Relaxed structures from a DFT study of an O vacancy in amorphous In-Ga-Zn oxide (In:Ga:Zn = 1:4:1)

They can include metastable forms and reference structures, such as a clean host or a free molecule. Learned potentials proposed many of the starting structures, and made any amorphous part.

A periodic cell (Ga48In12O101Zn12, charge +2), relaxed in r2SCAN:
173
Lattice="12.8856 0 0 0 12.8856 0 0 0 12.8856" pbc="T T T"
Ga 5.45 3.217 0.045
Ga 1.938 7.884 0.143
In 1.794 3.426 0.174
O 12.164 3.167 0.3
O 9.579 4.5 0.353
O 4.535 12.165 0.352
O 7.276 3.435 0.487
O 3.857 4.129 0.514
Ga 6.282 0.209 0.624
O 5.759 8.542 0.643
Ga 8.964 2.671 0.816
Ga 1.714 10.835 0.808
Ga 11.356 11.664 0.844
O 3.578 6.802 0.94
O 8.27 0.883 1.032
O 2.778 9.315 0.973
O 12.726 10.394 1.045
O 12.277 0.362 1.139
O 5.305 1.688 1.187
Ga 10.177 6.114 1.332
O 0.563 7.501 1.306
O 8.123 9.113 1.422
Ga 7.257 7.404 1.624
Zn 6.319 10.153 1.646
O 10.822 7.99 1.735
Ga 4.315 8.29 1.828
O 9.819 11.324 1.75
In 3.657 0.601 1.902
O 1.478 4.622 1.91
O 2.047 1.978 1.961
O 6.774 11.911 1.987
O 1.98 12.202 1.978
Ga 11.627 3.335 2.109
Zn 3.383 5.279 2.145
O 11.506 5.156 2.243
O 10.028 2.492 2.328
Ga 8.507 12.464 2.323
Ga 0.671 0.672 2.489
O 8.675 6.382 2.48
Zn 9.741 9.478 2.544
Zn 0.323 5.994 2.673
O 5.826 6.993 2.74
In 12.737 8.966 2.759
O 4.859 9.681 2.875
O 12.787 2.375 3.23
Ga 1.589 3.35 3.298
O 3.465 3.961 3.7
O 6.127 4.234 3.821
O 11.388 10.141 3.751
O 2.961 6.723 3.889
O 8.594 0.117 4.035
O 4.048 1.21 3.955
O 1.465 9.695 3.963
Zn 9.908 1.64 4.05
O 0.228 7.342 4.112
Ga 9.165 6.83 4.194
O 0.742 0.077 4.317
Ga 6.005 6.045 4.277
Ga 4.873 2.84 4.352
O 9.165 8.665 4.362
O 1.126 4.59 4.638
O 6.545 1.951 4.794
Ga 2.063 8.089 4.759
In 4.898 10.151 4.84
Ga 7.488 3.572 4.865
O 10.671 6.095 4.916
Ga 1.466 11.336 4.856
O 3.294 11.526 4.942
O 11.037 0.517 5.054
O 9.264 3.243 5.08
Ga 2.957 5.239 5.06
O 7.72 6.05 5.099
Ga 7.265 0.333 5.256
Ga 10.594 9.607 5.253
Ga 4.256 0.091 5.401
O 5.879 12.047 5.405
Ga 12.66 1.305 5.505
O 6.304 8.842 5.629
O 4.815 5.886 5.743
Ga 12.295 7.025 5.732
Ga 10.629 4.473 5.839
O 3.549 8.823 5.836
O 11.85 3.078 5.857
Zn 8.061 9.263 6.113
O 1.414 2.249 6.189
O 4.352 3.256 6.213
O 9.478 10.667 6.232
Ga 0.571 3.988 6.4
O 1.245 7.696 6.501
O 11.423 8.494 6.501
O 7.153 3.925 6.688
O 1.039 10.992 6.657
O 8.284 0.691 6.83
O 12.306 5.532 6.814
In 10.235 12.549 6.753
O 2.346 4.921 6.858
Ga 8.133 5.952 6.988
In 5.223 7.785 7.04
O 3.833 0.737 7.084
Ga 2.974 2.402 7.137
Ga 5.447 4.541 7.11
O 8.767 7.704 7.142
Zn 8.745 2.852 7.186
O 12.198 0.568 7.357
O 9.558 4.819 7.351
In 2.393 9.603 7.422
Ga 2.022 6.511 7.715
O 6.449 6.202 7.793
Ga 10.371 8.053 7.993
O 4.092 10.925 7.976
O 3.539 7.427 8.245
Zn 0.285 11.959 8.198
O 12.873 3.589 8.315
Ga 11.854 2.07 8.452
O 10.032 2.226 8.475
O 6.413 9.161 8.522
Ga 8.09 0.171 8.648
Ga 3.513 12.57 8.568
Ga 12.067 5.251 8.761
O 5.237 4.261 8.926
O 9.714 12.246 8.885
O 2.797 2.472 9.045
O 0.918 6.092 9.135
O 11.066 6.79 9.097
O 9.659 9.386 9.072
Ga 5.545 10.66 9.118
O 6.516 12.223 9.087
O 1.796 12.769 9.144
O 2.141 9.417 9.444
Ga 7.954 8.771 9.483
O 7.6 1.65 9.655
O 12.511 10.895 9.729
In 6.445 5.778 9.944
O 8.149 7.038 9.925
Ga 4.128 3.347 10.033
O 12.493 1.414 10.073
Ga 1.503 1.453 10.081
Zn 3.524 8.215 10.083
O 4.288 0.019 10.258
In 9.267 2.956 10.254
In 10.526 10.848 10.31
O 11.045 4.411 10.353
Ga 6.066 0.811 10.465
Zn 9.778 6.132 10.455
O 8.203 4.645 10.695
Ga 1.697 5.671 10.696
Ga 1.035 10.175 10.654
O 5.076 7.205 10.817
O 4.692 10.186 10.753
O 3.251 4.693 10.907
O 5.186 2.377 11.203
O 7.576 9.498 11.197
O 2.612 7.067 11.506
Ga 3.869 11.649 11.614
Zn 5.8 8.821 11.651
O 0.662 8.795 11.805
O 6.993 12.843 11.825
O 1.498 1.743 11.879
O 0.654 4.912 11.933
O 2.042 11.269 11.874
O 9.833 1.979 12.014
O 5.9 5.078 12.04
O 10.277 9.403 11.976
O 10.73 12.244 11.998
Zn 8.91 0.204 12.127
In 12.011 1.327 12.116
Ga 11.688 4.664 12.106
Ga 4.222 5.94 12.144
O 10.953 6.392 12.343
Ga 7.834 5.01 12.51
Ga 8.635 8.761 12.502
In 11.84 8.258 12.771
O 8.059 6.898 12.859

A periodic cell (Ga48In12O101Zn12, charge +2), relaxed in HSE06:
173
Lattice="12.8856 0 0 0 12.8856 0 0 0 12.8856" pbc="T T T"
Ga 5.448 3.209 0.028
Ga 1.936 7.894 0.144
In 1.812 3.424 0.174
O 12.146 3.173 0.279
O 9.544 4.505 0.376
O 4.523 12.171 0.353
O 7.263 3.429 0.471
O 3.859 4.125 0.494
Ga 6.272 0.199 0.621
O 5.767 8.546 0.648
Ga 8.951 2.677 0.823
Ga 1.716 10.841 0.81
Ga 11.361 11.666 0.842
O 3.588 6.805 0.932
O 8.268 0.888 1.033
O 2.774 9.316 0.981
O 12.287 0.361 1.122
O 12.735 10.405 1.057
O 5.295 1.679 1.167
Ga 10.18 6.101 1.332
O 0.565 7.513 1.308
O 8.128 9.106 1.426
Ga 7.264 7.399 1.627
O 10.828 7.984 1.721
Zn 6.335 10.139 1.679
Ga 4.32 8.294 1.813
O 9.831 11.337 1.761
In 3.656 0.611 1.898
O 1.488 4.624 1.896
O 2.056 1.981 1.96
O 6.785 11.906 1.969
O 1.983 12.218 1.968
Ga 11.622 3.332 2.088
Zn 3.393 5.273 2.13
O 11.51 5.148 2.237
O 10.028 2.489 2.323
Ga 8.508 12.47 2.319
Ga 0.671 0.679 2.486
O 8.688 6.393 2.481
Zn 9.753 9.472 2.538
Zn 0.321 5.998 2.663
O 5.838 6.971 2.736
In 12.746 8.969 2.758
O 4.874 9.651 2.894
O 12.792 2.379 3.193
Ga 1.586 3.355 3.28
O 3.469 3.969 3.697
O 11.384 10.113 3.748
O 6.136 4.216 3.836
O 4.057 1.212 3.949
O 2.947 6.731 3.908
O 8.579 0.133 4.027
O 1.451 9.701 3.978
Zn 9.912 1.642 4.056
O 0.223 7.347 4.111
Ga 9.166 6.831 4.195
O 0.729 0.08 4.317
Ga 6.014 6.028 4.272
Ga 4.862 2.844 4.365
O 9.162 8.663 4.369
O 1.132 4.57 4.629
O 6.526 1.941 4.83
Ga 2.054 8.097 4.771
In 4.882 10.15 4.845
Ga 7.478 3.544 4.886
O 10.669 6.092 4.912
Ga 1.467 11.345 4.863
O 3.294 11.533 4.935
O 11.03 0.518 5.079
O 9.255 3.236 5.09
Ga 2.948 5.241 5.051
O 7.719 6.065 5.098
Ga 7.265 0.326 5.263
Ga 10.591 9.6 5.251
Ga 4.261 0.093 5.393
O 5.875 12.045 5.393
Ga 12.653 1.297 5.528
O 4.825 5.884 5.738
Ga 12.29 7.025 5.726
O 6.283 8.871 5.661
O 11.851 3.084 5.827
Ga 10.626 4.473 5.829
O 3.536 8.838 5.848
Zn 8.059 9.255 6.108
O 1.401 2.244 6.212
O 4.339 3.262 6.22
O 9.491 10.667 6.229
Ga 0.565 3.985 6.388
O 1.238 7.708 6.504
O 11.414 8.486 6.497
O 7.148 3.93 6.694
O 1.053 11.002 6.666
O 8.285 0.671 6.835
O 2.334 4.938 6.84
O 12.31 5.533 6.803
In 10.226 12.54 6.761
Ga 8.127 5.959 6.979
In 5.221 7.782 7.039
O 3.827 0.734 7.078
Ga 2.969 2.395 7.139
Ga 5.446 4.549 7.106
O 8.767 7.706 7.148
Zn 8.754 2.868 7.197
O 9.55 4.824 7.329
O 12.178 0.569 7.377
In 2.394 9.615 7.428
Ga 2.016 6.519 7.705
O 6.449 6.21 7.79
Ga 10.37 8.054 7.994
O 4.083 10.93 7.998
O 3.539 7.426 8.233
Zn 0.293 11.969 8.209
O 12.849 3.587 8.298
Ga 11.844 2.068 8.475
O 10.025 2.238 8.499
O 6.415 9.165 8.54
Ga 3.516 12.58 8.572
Ga 8.089 0.164 8.653
Ga 12.075 5.253 8.749
O 5.245 4.276 8.921
O 9.708 12.232 8.887
O 2.804 2.482 9.046
O 0.928 6.081 9.131
O 11.066 6.782 9.082
O 9.664 9.377 9.085
Ga 5.545 10.662 9.124
O 6.514 12.225 9.091
O 1.803 12.793 9.144
O 2.13 9.407 9.438
Ga 7.956 8.767 9.491
O 7.606 1.638 9.664
O 12.514 10.896 9.741
In 6.445 5.785 9.942
O 8.144 7.031 9.923
Ga 4.137 3.361 10.023
O 12.503 1.433 10.092
Ga 1.512 1.465 10.09
Zn 3.523 8.206 10.072
O 4.293 0.015 10.261
In 9.256 2.951 10.273
O 11.051 4.414 10.349
In 10.534 10.84 10.31
Zn 9.776 6.114 10.434
Ga 6.068 0.808 10.467
O 8.206 4.642 10.695
Ga 1.712 5.675 10.691
Ga 1.034 10.162 10.657
O 5.076 7.207 10.816
O 4.697 10.192 10.758
O 3.273 4.716 10.89
O 5.186 2.38 11.186
O 7.584 9.483 11.204
O 2.605 7.075 11.509
Ga 3.871 11.648 11.615
Zn 5.804 8.823 11.654
O 0.65 8.797 11.817
O 6.988 12.846 11.829
O 1.512 1.759 11.881
O 0.681 4.89 11.918
O 2.048 11.253 11.874
O 9.83 1.981 12.017
O 5.902 5.083 12.026
O 10.281 9.387 11.973
O 10.724 12.234 11.998
Zn 8.908 0.207 12.14
In 12.002 1.332 12.119
Ga 11.722 4.668 12.082
Ga 4.231 5.949 12.134
O 10.971 6.372 12.354
Ga 7.826 5.009 12.509
Ga 8.64 8.753 12.509
In 11.835 8.243 12.77
O 8.058 6.898 12.862

A periodic cell (Ga48In12O101Zn12, charge +2), relaxed in r2SCAN:
173
Lattice="12.8856 0 0 0 12.8856 0 0 0 12.8856" pbc="T T T"
In 1.764 3.452 0.122
Ga 1.923 7.926 0.125
O 12.157 3.146 0.265
O 9.605 4.501 0.265
O 4.558 12.203 0.305
O 7.292 3.43 0.391
O 3.844 4.155 0.49
Ga 6.339 0.258 0.551
O 5.763 8.578 0.625
Ga 8.971 2.625 0.688
Ga 1.723 10.865 0.777
O 8.312 0.84 0.922
O 3.571 6.837 0.916
O 2.792 9.348 0.932
Ga 11.398 11.727 0.925
O 5.342 1.727 1.143
O 12.756 10.433 1.101
O 12.309 0.43 1.181
Ga 10.174 6.114 1.311
O 0.565 7.529 1.299
O 8.12 9.121 1.427
Ga 7.241 7.418 1.613
Zn 6.323 10.194 1.632
In 3.701 0.638 1.842
O 10.832 8.001 1.768
Ga 4.306 8.335 1.788
O 9.863 11.338 1.828
O 2.069 2.014 1.912
O 1.469 4.653 1.874
O 2.04 12.229 1.935
O 6.783 11.956 1.951
Ga 11.646 3.321 2.069
Zn 3.377 5.31 2.115
O 10.005 2.545 2.228
O 11.502 5.148 2.214
Ga 8.525 12.494 2.281
Ga 0.739 0.684 2.455
O 8.669 6.377 2.454
Zn 9.745 9.492 2.544
Zn 0.304 6.014 2.653
O 5.816 7.009 2.728
In 12.738 8.992 2.766
O 4.863 9.706 2.855
O 12.827 2.409 3.245
Ga 1.613 3.392 3.257
O 3.461 3.989 3.674
O 6.11 4.255 3.821
O 11.419 10.166 3.815
O 4.056 1.232 3.916
Zn 9.8 1.774 3.937
O 2.958 6.732 3.876
O 1.488 9.697 3.943
O 8.598 0.117 4.054
O 0.217 7.352 4.106
Ga 9.156 6.832 4.165
O 0.815 0.102 4.272
Ga 4.86 2.86 4.337
Ga 5.982 6.073 4.271
O 9.166 8.67 4.357
O 1.119 4.609 4.624
O 11.127 0.639 4.653
Ga 2.06 8.091 4.749
O 6.544 1.967 4.811
In 4.87 10.16 4.822
Ga 1.454 11.34 4.834
Ga 7.456 3.609 4.881
O 10.657 6.113 4.904
O 3.278 11.531 4.937
O 9.228 3.278 5.078
Ga 2.939 5.251 5.051
O 7.706 6.075 5.09
Ga 7.227 0.337 5.259
Ga 12.68 1.434 5.276
Ga 10.614 9.545 5.269
Ga 4.225 0.11 5.364
O 5.848 12.058 5.376
O 6.289 8.863 5.612
O 4.796 5.917 5.739
Ga 12.303 7.025 5.734
O 11.81 3.106 5.818
Ga 10.597 4.501 5.835
O 3.533 8.835 5.837
Zn 8.045 9.283 6.082
O 1.37 2.267 6.155
O 4.325 3.293 6.181
O 9.518 10.667 6.235
In 10.197 12.598 6.172
Ga 0.537 4.007 6.391
O 1.24 7.686 6.49
O 11.44 8.483 6.531
O 0.985 10.988 6.616
O 7.101 3.942 6.693
O 8.34 0.541 6.826
O 12.269 5.534 6.811
O 2.322 4.922 6.851
O 3.801 0.771 7.037
Ga 8.125 6.03 6.981
In 5.202 7.831 7.043
Ga 2.941 2.433 7.092
Ga 5.406 4.588 7.1
O 8.778 7.765 7.128
O 11.978 0.507 7.194
Zn 8.653 2.937 7.268
O 9.516 4.854 7.344
In 2.35 9.627 7.406
Ga 2.014 6.511 7.719
O 6.446 6.253 7.777
O 4.04 10.946 7.944
Ga 10.368 8.103 8.024
Zn 0.172 11.988 8.113
O 3.526 7.431 8.246
Ga 11.77 2.015 8.341
O 12.794 3.554 8.272
O 9.95 2.192 8.439
O 6.41 9.233 8.505
Ga 3.45 12.597 8.512
Ga 8.085 0.21 8.683
Ga 12.026 5.237 8.762
O 5.153 4.368 8.909
O 2.745 2.526 8.988
O 6.416 12.332 8.964
O 1.713 12.824 9.012
O 0.885 6.072 9.114
O 11.051 6.812 9.095
O 9.654 9.48 9.051
Ga 5.517 10.734 9.074
O 2.102 9.426 9.425
O 7.476 1.801 9.483
Ga 7.947 8.861 9.487
O 12.477 10.908 9.679
O 9.31 12.415 9.841
In 6.424 5.846 9.929
O 8.135 7.116 9.909
O 12.427 1.383 9.97
Ga 1.428 1.494 9.983
Ga 4.055 3.41 9.992
Zn 3.497 8.248 10.07
O 4.204 0.076 10.201
In 9.216 2.986 10.21
O 11.004 4.434 10.326
Ga 5.989 0.902 10.359
Zn 9.753 6.179 10.444
In 10.541 10.841 10.422
O 8.184 4.705 10.642
Ga 1.007 10.221 10.625
Ga 1.631 5.713 10.706
O 4.678 10.244 10.713
O 5.045 7.249 10.816
O 3.178 4.718 10.919
O 5.112 2.437 11.149
O 7.555 9.539 11.212
O 2.571 7.103 11.486
Zn 5.764 8.884 11.633
Ga 3.859 11.71 11.576
O 6.926 0.081 11.716
Zn 8.916 0.18 11.748
O 1.426 1.786 11.788
O 0.635 8.865 11.813
O 2.029 11.311 11.839
O 9.83 1.98 11.92
O 0.581 4.949 11.931
O 5.881 5.109 12.015
O 10.255 9.378 11.996
In 12.014 1.292 12.066
Ga 11.607 4.656 12.103
Ga 4.194 5.962 12.127
O 10.887 12.247 12.082
O 10.931 6.427 12.34
Ga 7.831 5.027 12.469
Ga 8.603 8.764 12.5
O 8.038 6.906 12.848
In 11.836 8.27 12.79
Ga 5.439 3.248 12.874

A periodic cell (Ga48In12O101Zn12, charge +2), relaxed in HSE06:
173
Lattice="12.8856 0 0 0 12.8856 0 0 0 12.8856" pbc="T T T"
In 1.794 3.449 0.106
Ga 1.925 7.908 0.137
O 12.142 3.147 0.259
O 9.581 4.501 0.297
O 4.558 12.207 0.3
O 7.284 3.426 0.379
Ga 6.338 0.247 0.546
O 3.852 4.142 0.466
O 5.77 8.574 0.629
Ga 8.961 2.626 0.703
Ga 1.736 10.845 0.771
O 8.306 0.842 0.919
O 3.587 6.826 0.904
O 2.791 9.325 0.95
Ga 11.407 11.718 0.922
O 5.344 1.719 1.12
O 12.774 10.438 1.112
O 12.324 0.42 1.167
Ga 10.185 6.098 1.322
O 0.569 7.521 1.312
O 8.126 9.111 1.426
Ga 7.248 7.411 1.61
Zn 6.336 10.176 1.659
In 3.722 0.642 1.833
O 1.487 4.644 1.847
O 10.839 7.993 1.757
Ga 4.316 8.324 1.782
O 9.872 11.35 1.828
O 2.087 2.006 1.913
O 6.794 11.944 1.931
O 2.076 12.228 1.895
Ga 11.633 3.32 2.058
Zn 3.402 5.292 2.088
O 10.014 2.518 2.236
O 11.51 5.135 2.231
Ga 8.524 12.497 2.273
Ga 0.78 0.655 2.406
O 8.681 6.392 2.455
Zn 9.758 9.492 2.533
Zn 0.318 6 2.67
O 5.827 6.977 2.718
In 12.752 8.986 2.765
O 4.882 9.667 2.876
O 12.844 2.401 3.222
Ga 1.644 3.394 3.225
O 3.479 3.999 3.664
O 6.123 4.229 3.836
O 11.414 10.134 3.791
O 4.068 1.233 3.908
O 2.948 6.754 3.892
O 8.578 0.144 4.03
Zn 9.793 1.758 3.96
O 1.47 9.711 3.963
O 0.221 7.361 4.114
O 0.804 0.101 4.221
Ga 9.145 6.861 4.163
Ga 5.993 6.049 4.263
Ga 4.855 2.858 4.355
O 9.15 8.693 4.358
O 1.134 4.598 4.583
O 11.121 0.663 4.756
Ga 2.052 8.109 4.763
In 4.855 10.163 4.825
Ga 1.453 11.36 4.844
O 6.523 1.945 4.867
Ga 7.443 3.569 4.907
O 10.648 6.148 4.895
O 3.28 11.544 4.92
Ga 2.933 5.262 5.032
Ga 12.694 1.549 5.086
O 9.216 3.278 5.09
O 7.699 6.108 5.088
Ga 7.243 0.318 5.276
Ga 10.601 9.568 5.259
Ga 4.237 0.112 5.357
O 5.849 12.054 5.368
O 11.815 3.17 5.715
O 4.803 5.911 5.726
Ga 12.294 7.054 5.734
O 6.269 8.903 5.651
Ga 10.586 4.533 5.801
O 3.524 8.854 5.853
O 1.34 2.276 6.125
Zn 8.042 9.305 6.082
O 4.302 3.296 6.187
O 9.525 10.694 6.221
In 10.233 12.611 6.289
Ga 0.52 4.024 6.362
O 1.232 7.719 6.502
O 11.424 8.504 6.522
O 1.003 11.012 6.628
O 7.094 3.957 6.699
O 8.341 0.508 6.846
O 2.295 4.944 6.817
O 12.277 5.557 6.794
O 3.767 0.765 7.022
Ga 8.112 6.062 6.968
In 5.196 7.832 7.041
Ga 2.91 2.423 7.076
Ga 5.398 4.595 7.093
O 8.771 7.789 7.133
Zn 8.679 2.996 7.276
O 9.512 4.893 7.306
O 11.87 0.429 7.395
In 2.344 9.642 7.41
Ga 1.999 6.521 7.705
O 6.438 6.266 7.772
Ga 10.365 8.115 8.02
O 4.022 10.955 7.968
O 12.734 3.549 8.22
O 3.528 7.409 8.233
Zn 0.174 11.968 8.156
Ga 11.746 1.999 8.408
O 9.931 2.236 8.473
O 6.401 9.234 8.527
Ga 3.44 12.609 8.516
Ga 8.073 0.205 8.7
Ga 12.023 5.238 8.741
O 5.163 4.377 8.901
O 2.739 2.534 8.978
O 6.404 12.333 8.97
O 1.71 12.843 9.032
O 0.89 6.049 9.106
O 11.05 6.81 9.072
O 9.653 9.476 9.064
Ga 5.509 10.735 9.081
O 2.089 9.398 9.417
O 7.474 1.786 9.51
Ga 7.945 8.854 9.488
O 12.477 10.879 9.72
In 6.424 5.849 9.923
O 8.13 7.105 9.894
O 9.298 12.396 9.851
Ga 1.451 1.499 10.018
O 12.453 1.458 10.04
Ga 4.06 3.416 9.972
Zn 3.494 8.223 10.054
O 4.199 0.074 10.203
In 9.186 2.978 10.242
O 11.003 4.444 10.323
Ga 5.982 0.894 10.366
Zn 9.751 6.158 10.409
In 10.539 10.834 10.431
O 8.183 4.705 10.648
Ga 1.011 10.182 10.638
Ga 1.643 5.706 10.695
O 4.683 10.247 10.72
O 5.046 7.245 10.814
O 3.196 4.729 10.898
O 5.107 2.438 11.129
O 7.565 9.515 11.216
O 2.565 7.094 11.489
Zn 5.768 8.883 11.634
Ga 3.862 11.707 11.576
O 6.92 0.073 11.716
Zn 8.911 0.178 11.751
O 1.479 1.779 11.817
O 0.633 8.843 11.837
O 2.043 11.273 11.837
O 9.821 1.982 11.932
O 0.605 4.91 11.906
O 5.886 5.109 12
O 10.264 9.362 11.997
In 11.998 1.293 12.087
Ga 11.635 4.653 12.082
Ga 4.205 5.963 12.109
O 10.891 12.244 12.086
O 10.954 6.4 12.363
Ga 7.831 5.027 12.473
Ga 8.611 8.754 12.504
O 8.037 6.902 12.848
In 11.834 8.247 12.793
Ga 5.443 3.239 12.851

A periodic cell (Ga48In12O101Zn12, charge +2), relaxed in r2SCAN:
173
Lattice="12.8856 0 0 0 12.8856 0 0 0 12.8856" pbc="T T T"
In 1.723 3.37 0.152
O 9.551 4.375 0.182
Ga 1.891 7.872 0.194
In 11.819 8.293 0.153
O 12.138 3.139 0.263
O 7.264 3.324 0.278
O 3.805 4.094 0.409
O 4.546 12.104 0.361
Ga 6.309 0.161 0.543
O 5.756 8.507 0.611
Ga 8.935 2.535 0.658
O 8.289 0.754 0.873
O 3.602 6.767 0.928
O 2.831 9.299 0.937
Ga 1.756 10.825 0.88
O 5.31 1.651 1.083
Ga 11.39 11.751 1.051
O 12.328 0.451 1.222
O 12.779 10.482 1.235
Ga 10.155 5.758 1.313
O 8.148 9.045 1.285
O 0.586 7.525 1.426
Ga 7.273 7.351 1.551
Zn 6.371 10.106 1.589
Ga 4.3 8.288 1.778
In 3.722 0.587 1.9
O 1.448 4.63 1.856
O 6.802 11.862 1.934
O 2.104 1.988 1.988
O 2.06 12.194 2.049
Ga 11.623 3.209 2.082
Zn 3.395 5.234 2.068
O 10.974 8.346 2.091
O 9.929 11.428 2.145
O 9.97 2.45 2.201
O 11.46 5.022 2.392
O 8.739 6.29 2.365
Ga 8.472 12.553 2.353
Ga 0.748 0.688 2.522
Zn 9.568 9.568 2.59
Zn 0.271 6.005 2.679
O 5.895 6.906 2.701
O 4.963 9.59 2.877
In 12.732 9.111 2.965
O 12.818 2.398 3.265
Ga 1.565 3.41 3.282
O 6.295 3.632 3.619
O 3.446 3.996 3.637
O 1.771 9.619 3.813
O 3.064 6.78 3.891
O 8.177 0.488 3.974
O 4.325 1.158 3.957
Zn 9.679 1.797 3.99
Ga 9.241 6.873 4.036
O 8.856 8.616 4.087
O 0.249 7.372 4.161
O 0.825 0.162 4.332
Ga 4.804 2.899 4.281
Ga 6.02 6.814 4.496
O 12.281 10.562 4.459
O 1.137 4.702 4.588
Ga 1.363 11.277 4.692
O 10.986 0.672 4.758
Ga 7.558 4.06 4.77
Ga 2.099 8.066 4.766
In 4.779 10.101 4.802
O 9.239 3.401 5.009
Ga 3.005 5.282 5.018
O 7.733 5.995 5.02
O 10.626 6.161 4.955
O 3.216 11.531 4.951
Ga 4.245 0.043 5.42
Ga 12.619 1.419 5.357
O 6.249 8.462 5.433
Ga 7.545 12.446 5.441
O 5.814 11.897 5.451
O 4.868 5.835 5.652
Ga 12.232 7.02 5.698
O 11.832 3.175 5.814
Zn 8.174 9.251 5.758
O 8.701 11.075 5.759
Ga 10.578 4.512 5.856
O 3.615 8.805 5.94
O 1.42 2.361 6.046
O 4.315 3.225 6.118
Ga 12.16 10.136 6.215
Ga 0.568 4.058 6.346
In 10.284 12.489 6.33
O 7.004 3.619 6.49
O 1.287 7.765 6.521
O 11.508 8.471 6.582
O 0.999 10.822 6.611
O 2.365 4.97 6.816
O 12.296 5.571 6.805
O 8.37 0.587 6.894
Ga 5.463 4.495 6.995
Ga 8.19 6.155 6.984
O 3.793 0.737 7.067
Ga 2.925 2.395 7.062
Zn 8.597 2.751 7.116
O 8.762 7.885 7.059
O 12.177 0.75 7.169
In 5.203 7.811 7.172
O 9.426 4.867 7.325
In 2.401 9.566 7.507
O 11.242 11.099 7.453
O 6.47 6.147 7.676
Ga 2.015 6.525 7.705
Ga 10.357 8.204 7.992
O 3.994 10.94 7.98
Ga 11.805 2.15 8.326
O 12.872 3.646 8.287
O 3.51 7.431 8.317
Zn 12.839 12.065 8.296
O 9.977 2.292 8.382
O 6.32 9.203 8.456
Ga 3.379 12.582 8.546
Ga 8.09 0.133 8.717
Ga 12.084 5.311 8.748
O 5.173 4.27 8.807
O 2.722 2.475 8.967
O 10.989 6.825 9.005
O 6.413 12.267 8.955
O 1.644 12.802 9.024
O 0.891 6.166 9.125
O 9.578 9.463 9.081
Ga 5.464 10.714 9.105
Ga 7.883 8.807 9.403
O 7.471 1.72 9.507
O 2.068 9.41 9.524
O 8.03 7.03 9.723
Ga 4.052 3.367 9.926
In 6.342 5.747 9.873
O 12.492 10.975 9.947
O 9.315 12.381 9.899
O 12.383 1.43 9.974
Ga 1.386 1.48 9.993
Zn 9.597 5.97 10.046
In 9.186 2.878 10.184
Zn 3.458 8.234 10.158
O 4.19 12.873 10.22
O 11.004 4.503 10.307
Ga 5.97 0.835 10.357
In 10.524 10.778 10.463
O 8.143 4.618 10.55
Ga 1.669 5.689 10.676
O 4.665 10.181 10.739
O 3.249 4.756 10.786
O 5.032 7.194 10.795
Ga 0.996 10.173 10.774
O 5.082 2.38 11.091
O 7.538 9.433 11.14
O 2.553 7.061 11.546
Zn 5.763 8.809 11.63
Ga 3.851 11.646 11.623
O 6.877 12.859 11.705
Zn 8.884 0.098 11.792
O 1.403 1.711 11.808
O 0.631 4.824 11.835
O 9.823 1.909 11.895
O 0.598 8.817 11.945
O 2.041 11.272 11.942
O 5.858 5.032 11.956
O 10.277 9.243 11.98
In 11.978 1.243 12.078
Ga 11.665 4.659 12.057
Ga 4.185 5.912 12.112
O 10.818 12.184 12.207
Ga 7.791 4.94 12.385
Ga 8.614 8.626 12.386
O 11.094 6.35 12.686
Ga 5.405 3.166 12.824
O 7.988 6.808 12.756
